Relaxed structures: Fm-3m CaS(100) on Fm-3m MgSe(100)

1 cell of CaS(100) on 1 of MgSe(100), with [01-1] along [011]; the film is strained by −4.1% and −4.1% in the plane and +1.4% along its normal. The learned potential PET-MAD placed the film on the substrate, for up to three pairs of terminations. DFT then relaxed up to 6 Å on each side of the interface, with the rest of the substrate held and the rest of the film rigid, and the same atoms of each slab alone.

The interface (7 Ca, 7 Mg, 7 S and 7 Se atoms), relaxed in r2SCAN+rVV10:
28
Lattice="3.8544 0 0 0 3.8544 0 0 0 50.4" pbc="T T F"
Se 1.933 1.92 6.95
Mg 0.005 3.851 7.163
Mg 1.928 1.928 9.687
Se 3.853 3.852 9.794
Mg 0 0 12.481
Se 1.927 1.927 12.481
Se 0 0 15.207
Mg 1.927 1.927 15.207
Mg 0 0 17.933
Se 1.927 1.927 17.933
Mg 1.927 1.934 20.633
Se 0 0.004 20.662
Se 1.928 1.932 23.327
Mg 0.002 0.008 23.428
S 0.001 0.002 26.134
Ca 1.927 1.93 26.186
Ca 0 0.002 29.026
S 1.928 1.93 29.04
S 3.854 0.003 31.902
Ca 1.927 1.93 31.902
Ca 3.854 0.003 34.785
S 1.927 1.93 34.785
S 3.854 0.003 37.667
Ca 1.927 1.93 37.667
S 1.93 1.931 40.525
Ca 0.003 0.003 40.558
S 0.003 0.002 43.45
Ca 1.93 1.929 43.362

The strained slab of Fm-3m CaS(100) alone (7 Ca and 7 S atoms), relaxed in r2SCAN+rVV10:
14
Lattice="3.8544 0 0 0 3.8544 0 0 0 30.72" pbc="T T F"
S 0.001 0 6.69
Ca 1.928 1.928 6.789
Ca 0 0.002 9.586
S 1.927 1.929 9.609
S 3.854 0.003 12.475
Ca 1.927 1.93 12.475
Ca 3.854 0.003 15.357
S 1.927 1.93 15.357
S 3.854 0.003 18.239
Ca 1.927 1.93 18.239
Ca 0.003 0.003 21.13
S 1.93 1.931 21.097
Ca 1.93 1.929 23.934
S 0.003 0.002 24.022
